Relaxed structures: Fm-3m SrO(100) on Pbcn MgTe2O5(001)

6 cells of SrO(100) on 1 of MgTe2O5(001), with [011] along [100]; the film is strained by −0.9% and −3.1% in the plane and +1.3% along its normal. The learned potential PET-MAD placed the film on the substrate, for up to three pairs of terminations. DFT then relaxed up to 6 Å on each side of the interface, with the rest of the substrate held and the rest of the film rigid, and the same atoms of each slab alone.

The interface (14 Mg, 112 O, 42 Sr and 28 Te atoms), relaxed in r2SCAN+rVV10:
196
Lattice="7.2171 0 0 0 10.5865 0 0 0 51.84" pbc="T T F"
Te 6.075 3.821 6.617
Te 4.749 9.116 6.615
O 4.499 4.698 6.959
O 6.326 9.992 6.956
O 5.9 2.233 7.609
O 4.917 7.529 7.608
O 0.078 4.672 7.834
O 3.526 9.963 7.834
Mg 0.074 0.663 8.154
Mg 3.531 5.957 8.154
O 1.459 2.101 8.364
O 2.141 7.391 8.369
O 2.524 4.588 9.199
O 1.083 9.883 9.201
Te 0.975 3.573 9.379
Te 2.631 8.864 9.382
Te 4.531 1.651 9.472
Te 6.293 6.943 9.473
O 6.136 0.743 9.809
O 4.688 6.036 9.81
O 4.928 3.147 10.543
O 5.9 8.439 10.545
O 3.588 0.653 10.932
O 0.022 5.948 10.93
Mg 3.588 4.689 10.962
Mg 0.018 9.984 10.962
O 2.184 3.142 11.353
O 1.425 8.435 11.354
O 1.075 0.698 12.137
O 2.534 5.991 12.137
Te 2.648 1.641 12.398
Te 0.96 6.934 12.398
Te 6.257 3.653 12.467
Te 4.569 8.946 12.467
O 4.683 4.596 12.727
O 6.142 9.889 12.727
O 5.841 2.166 13.522
O 4.985 7.459 13.522
Mg 0 0.598 13.917
O 0 4.642 13.917
Mg 3.609 5.891 13.917
O 3.609 9.936 13.917
O 1.376 2.166 14.312
O 2.232 7.459 14.312
O 2.534 4.596 15.107
O 1.075 9.889 15.107
Te 4.569 1.641 15.436
Te 0.96 3.653 15.367
Te 6.257 6.934 15.436
Te 2.648 8.946 15.367
O 6.142 0.698 15.697
O 4.683 5.991 15.697
O 4.985 3.128 16.491
O 5.841 8.421 16.491
O 3.609 0.651 16.887
Mg 3.609 4.695 16.887
O 0 5.944 16.887
Mg 0 9.989 16.887
O 2.232 3.128 17.282
O 1.376 8.421 17.282
O 1.075 0.698 18.076
O 2.534 5.991 18.076
Te 2.648 1.641 18.337
Te 0.96 6.934 18.337
Te 6.257 3.653 18.406
Te 4.569 8.946 18.406
O 4.683 4.596 18.667
O 6.142 9.889 18.667
O 5.841 2.166 19.461
O 4.985 7.459 19.461
Mg 0 0.598 19.856
O 0 4.642 19.856
Mg 3.609 5.891 19.856
O 3.609 9.936 19.856
O 1.376 2.166 20.251
O 2.232 7.459 20.251
O 2.534 4.596 21.046
O 1.075 9.889 21.046
Te 0.96 3.653 21.306
Te 2.648 8.946 21.306
Te 4.569 1.641 21.376
Te 6.257 6.934 21.376
O 6.145 0.698 21.637
O 4.673 6.009 21.648
O 5.026 3.165 22.295
O 5.834 8.429 22.377
Mg 3.695 4.659 22.823
O 0.022 5.931 22.849
Mg 7.16 9.962 22.811
O 3.661 0.688 23
O 2.329 3.12 23.246
O 1.339 8.427 23.208
O 2.61 6.084 24.039
O 1.022 0.816 24.128
Te 2.684 1.644 24.348
Te 0.939 6.913 24.276
Te 4.438 8.921 24.411
Te 6.435 3.566 24.534
O 5.977 9.975 24.528
O 4.86 4.585 24.633
O 0.397 4.737 25.519
Mg 3.868 6.008 25.605
O 4.973 7.619 25.632
O 3.325 10.034 25.578
Mg 6.996 0.549 25.68
O 6.072 2.287 25.852
O 2.158 7.532 26.451
O 0.666 10 27.035
O 3.229 5.045 27.202
Te 2.327 9.167 27.297
Te 1.375 4.85 27.474
O 1.412 3.015 27.551
Sr 3.583 2.961 29.144
O 1.775 8.383 29.191
Sr 3.716 6.541 29.434
Sr 7.147 10.177 29.531
Sr 7.148 2.92 29.624
O 1.749 4.878 29.55
O 5.442 4.814 29.712
Sr 7.079 6.663 29.653
O 5.361 1.296 29.751
O 5.369 8.352 29.805
O 1.839 1.196 29.872
Sr 3.687 10.189 29.885
O 3.544 6.599 32.122
O 7.196 3.069 32.218
Sr 1.804 4.798 32.177
Sr 5.36 4.795 32.18
O 0.018 6.604 32.158
O 7.2 10.086 32.215
Sr 1.787 1.323 32.262
Sr 5.389 1.335 32.271
O 3.585 3.076 32.307
Sr 5.399 8.333 32.272
Sr 1.782 8.357 32.28
O 3.59 10.086 32.308
O 1.784 1.293 34.836
O 5.393 1.293 34.836
Sr 3.588 3.058 34.836
Sr 7.197 3.058 34.836
O 1.784 4.822 34.836
O 5.393 4.822 34.836
Sr 3.588 6.587 34.836
Sr 7.197 6.587 34.836
O 1.784 8.351 34.836
O 5.393 8.351 34.836
Sr 3.588 10.116 34.836
Sr 7.197 10.116 34.836
Sr 1.784 1.293 37.442
Sr 5.393 1.293 37.442
O 3.588 3.058 37.442
O 7.197 3.058 37.442
Sr 1.784 4.822 37.442
Sr 5.393 4.822 37.442
O 3.588 6.587 37.442
O 7.197 6.587 37.442
Sr 1.784 8.351 37.442
Sr 5.393 8.351 37.442
O 3.588 10.116 37.442
O 7.197 10.116 37.442
O 1.784 1.293 40.049
O 5.393 1.293 40.049
Sr 3.588 3.058 40.049
Sr 7.197 3.058 40.049
O 1.784 4.822 40.049
O 5.393 4.822 40.049
Sr 3.588 6.587 40.049
Sr 7.197 6.587 40.049
O 1.784 8.351 40.049
O 5.393 8.351 40.049
Sr 3.588 10.116 40.049
Sr 7.197 10.116 40.049
Sr 1.784 1.295 42.656
Sr 5.392 1.295 42.656
O 3.588 3.06 42.65
O 7.196 3.06 42.65
Sr 1.784 4.824 42.656
Sr 5.392 4.824 42.656
O 3.588 6.589 42.65
O 7.196 6.589 42.65
Sr 1.784 8.352 42.656
Sr 5.392 8.352 42.656
O 3.588 10.117 42.65
O 7.196 10.117 42.65
O 1.784 1.29 45.158
O 5.392 1.29 45.158
Sr 3.588 3.057 45.241
Sr 7.197 3.057 45.241
O 1.784 4.819 45.158
O 5.392 4.819 45.158
Sr 3.588 6.586 45.241
Sr 7.197 6.586 45.241
O 1.784 8.348 45.158
O 5.392 8.348 45.158
Sr 3.588 10.115 45.241
Sr 7.197 10.115 45.241

The strained slab of Fm-3m SrO(100) alone (42 O and 42 Sr atoms), relaxed in r2SCAN+rVV10:
84
Lattice="7.2171 0 0 0 10.5865 0 0 0 28.8" pbc="T T F"
Sr 3.591 3.054 6.622
Sr 7.199 3.054 6.622
Sr 3.591 6.583 6.622
Sr 7.199 6.583 6.622
Sr 3.591 10.112 6.622
Sr 7.199 10.112 6.622
O 1.786 1.289 6.687
O 5.395 1.289 6.687
O 1.786 4.818 6.687
O 5.395 4.818 6.687
O 1.786 8.347 6.687
O 5.395 8.347 6.687
Sr 1.786 1.29 9.198
Sr 5.395 1.29 9.198
O 3.59 3.054 9.171
O 7.199 3.054 9.171
Sr 1.786 4.819 9.198
Sr 5.395 4.819 9.198
O 3.59 6.583 9.171
O 7.199 6.583 9.171
Sr 1.786 8.348 9.198
Sr 5.395 8.348 9.198
O 3.59 10.112 9.171
O 7.199 10.112 9.171
O 1.786 1.29 11.793
O 5.395 1.29 11.793
Sr 3.591 3.055 11.793
Sr 7.199 3.055 11.793
O 1.786 4.819 11.793
O 5.395 4.819 11.793
Sr 3.591 6.583 11.793
Sr 7.199 6.583 11.793
O 1.786 8.348 11.793
O 5.395 8.348 11.793
Sr 3.591 10.112 11.793
Sr 7.199 10.112 11.793
Sr 1.786 1.29 14.4
Sr 5.395 1.29 14.4
O 3.591 3.055 14.4
O 7.199 3.055 14.4
Sr 1.786 4.819 14.4
Sr 5.395 4.819 14.4
O 3.591 6.583 14.4
O 7.199 6.583 14.4
Sr 1.786 8.348 14.4
Sr 5.395 8.348 14.4
O 3.591 10.112 14.4
O 7.199 10.112 14.4
O 1.786 1.29 17.007
O 5.395 1.29 17.007
Sr 3.591 3.055 17.007
Sr 7.199 3.055 17.007
O 1.786 4.819 17.007
O 5.395 4.819 17.007
Sr 3.591 6.583 17.007
Sr 7.199 6.583 17.007
O 1.786 8.348 17.007
O 5.395 8.348 17.007
Sr 3.591 10.112 17.007
Sr 7.199 10.112 17.007
Sr 1.786 1.291 19.613
Sr 5.395 1.291 19.613
O 3.59 3.057 19.608
O 7.199 3.057 19.608
Sr 1.786 4.82 19.613
Sr 5.395 4.82 19.613
O 3.59 6.585 19.608
O 7.199 6.585 19.608
Sr 1.786 8.349 19.613
Sr 5.395 8.349 19.613
O 3.59 10.114 19.608
O 7.199 10.114 19.608
O 1.786 1.287 22.116
O 5.395 1.287 22.116
O 1.786 4.816 22.116
O 5.395 4.816 22.116
O 1.786 8.345 22.116
O 5.395 8.345 22.116
Sr 3.591 3.054 22.198
Sr 7.2 3.054 22.198
Sr 3.591 6.583 22.198
Sr 7.2 6.583 22.198
Sr 3.591 10.112 22.198
Sr 7.2 10.112 22.198
